Relaxed crystal structures

La2ScGe2 (P4/mbm), no spin, relaxed in r2SCAN:
{"group": "P4/mbm", "cell": {"a": 7.567, "c": 4.58}, "sites": [["La", "4g", 0.1757, 0.6757, 0], ["Sc", "2b", 0, 0, 0.5], ["Ge", "4h", 0.3748, 0.8748, 0.5]]}

CaLaScSi2 (P4/mbm), relaxed in r2SCAN:
{"group": "P4/mbm", "cell": {"a": 7.337, "c": 9.223}, "sites": [["La", "4g", 0.1789, 0.6789, 0], ["Ca", "4h", 0.1752, 0.6752, 0.5], ["Sc", "4e", 0, 0, 0.2627], ["Si", "8k", 0.3829, 0.8829, 0.2503]]}

La2Al2Ge (Cmcm), relaxed in r2SCAN:
{"group": "Cmcm", "cell": {"a": 4.17, "b": 27.106, "c": 4.58}, "sites": [["La", "4c", 0, 0.0745, 0.25], ["La", "4c", 0, 0.705, 0.25], ["Al", "4c", 0, 0.3814, 0.25], ["Al", "4c", 0, 0.4766, 0.25], ["Ge", "4c", 0, 0.8268, 0.25]]}

La2Ga2Ge (Cmcm), relaxed in r2SCAN:
{"group": "Cmcm", "cell": {"a": 4.233, "b": 26.473, "c": 4.47}, "sites": [["La", "4c", 0, 0.0719, 0.25], ["La", "4c", 0, 0.7034, 0.25], ["Ga", "4c", 0, 0.3841, 0.25], ["Ga", "4c", 0, 0.4777, 0.25], ["Ge", "4c", 0, 0.8282, 0.25]]}
